Relaxed crystal structures

Rb2K2OI2 (I4/mmm), relaxed in r2SCAN+rVV10:
{"group": "I4/mmm", "cell": {"a": 5.289, "c": 17.948}, "sites": [["Rb", "4e", 0, 0, 0.1495], ["K", "4c", 0, 0.5, 0], ["O", "2a", 0, 0, 0], ["I", "4e", 0, 0, 0.3583]]}

Rb2K2OBr2 (I4/mmm), relaxed in r2SCAN+rVV10:
{"group": "I4/mmm", "cell": {"a": 5.134, "c": 17.087}, "sites": [["Rb", "4e", 0, 0, 0.1561], ["K", "4c", 0, 0.5, 0], ["O", "2a", 0, 0, 0], ["Br", "4e", 0, 0, 0.3614]]}

Rb4OI2 (I4/mmm), relaxed in r2SCAN+rVV10:
{"group": "I4/mmm", "cell": {"a": 5.489, "c": 18.06}, "sites": [["Rb", "4e", 0, 0, 0.1486], ["Rb", "4c", 0, 0.5, 0], ["O", "2a", 0, 0, 0], ["I", "4e", 0, 0, 0.3548]]}

Cs2K2OCl2 (I4/mmm), relaxed in r2SCAN+rVV10:
{"group": "I4/mmm", "cell": {"a": 5.125, "c": 17.082}, "sites": [["Cs", "4e", 0, 0, 0.1597], ["K", "4c", 0, 0.5, 0], ["O", "2a", 0, 0, 0], ["Cl", "4e", 0, 0, 0.3731]]}

Cs2K2OBr2 (I4/mmm), relaxed in r2SCAN+rVV10:
{"group": "I4/mmm", "cell": {"a": 5.234, "c": 17.642}, "sites": [["Cs", "4e", 0, 0, 0.1557], ["K", "4c", 0, 0.5, 0], ["O", "2a", 0, 0, 0], ["Br", "4e", 0, 0, 0.3713]]}

Rb4OBr2 (I4/mmm), relaxed in r2SCAN+rVV10:
{"group": "I4/mmm", "cell": {"a": 5.376, "c": 17.128}, "sites": [["Rb", "4e", 0, 0, 0.1555], ["Rb", "4c", 0, 0.5, 0], ["O", "2a", 0, 0, 0], ["Br", "4e", 0, 0, 0.3584]]}

Rb2K2OCl2 (I4/mmm), relaxed in r2SCAN+rVV10:
{"group": "I4/mmm", "cell": {"a": 5.051, "c": 16.506}, "sites": [["Rb", "4e", 0, 0, 0.1604], ["K", "4c", 0, 0.5, 0], ["O", "2a", 0, 0, 0], ["Cl", "4e", 0, 0, 0.3628]]}

K4OBr2 (I4/mmm), relaxed in r2SCAN+rVV10:
{"group": "I4/mmm", "cell": {"a": 5.093, "c": 16.384}, "sites": [["K", "4e", 0, 0, 0.1552], ["K", "4c", 0, 0.5, 0], ["O", "2a", 0, 0, 0], ["Br", "4e", 0, 0, 0.3561]]}
